Relaxed surfaces of Y2O3 (R-3c)

Miller indices refer to the conventional cell with roughly a = 5.8 Å, c = 15.2 Å. A slab's termination, or an adsorbate's site, needn't be the most stable one. Unless it was free, the lattice is the bulk crystal's, which may come from another functional.

A (01-12) slab (12 O and 8 Y atoms), relaxed in r2SCAN:
20
Lattice="5.7842 0 0 0 6.0336 0 0 0 21.9148" pbc="T T F"
O 3.798 1.092 7.766
O 4.878 4.109 7.766
Y 5.659 2.082 8.044
Y 3.017 5.099 8.044
O 1.201 0.405 8.806
O 1.691 3.422 8.806
Y 2.849 1.76 9.728
Y 0.043 4.777 9.728
O 4.967 2.503 10.106
O 3.709 5.52 10.106
O 2.075 1.491 11.809
O 0.817 4.508 11.809
Y 5.742 2.234 12.187
Y 2.935 5.25 12.187
O 4.583 0.572 13.109
O 4.093 3.589 13.109
Y 2.767 1.912 13.871
Y 0.125 4.928 13.871
O 0.906 2.902 14.149
O 1.986 5.918 14.149

A (01-12) slab with H added as an adsorbate (1 H, 12 O and 8 Y atoms, net moment 0.9 μB), relaxed in r2SCAN with the first 10 atoms held:
21
Lattice="5.7842 0 0 0 6.0336 0 0 0 21.9148" pbc="T T F"
O 3.798 1.092 6.516
O 4.878 4.109 6.516
Y 5.659 2.082 6.794
Y 3.017 5.099 6.794
O 1.201 0.405 7.556
O 1.691 3.422 7.556
Y 2.849 1.76 8.478
Y 0.043 4.777 8.478
O 4.967 2.503 8.856
O 3.709 5.52 8.856
O 2.091 1.518 10.557
O 0.8 4.44 10.599
Y 0.008 2.275 10.871
Y 2.881 5.237 10.919
O 4.591 0.596 11.758
O 4.111 3.599 11.868
Y 2.949 1.844 12.727
Y 0.012 5.046 12.714
O 1.922 5.951 12.81
O 0.918 2.88 13.062
H 0.365 2.402 13.716
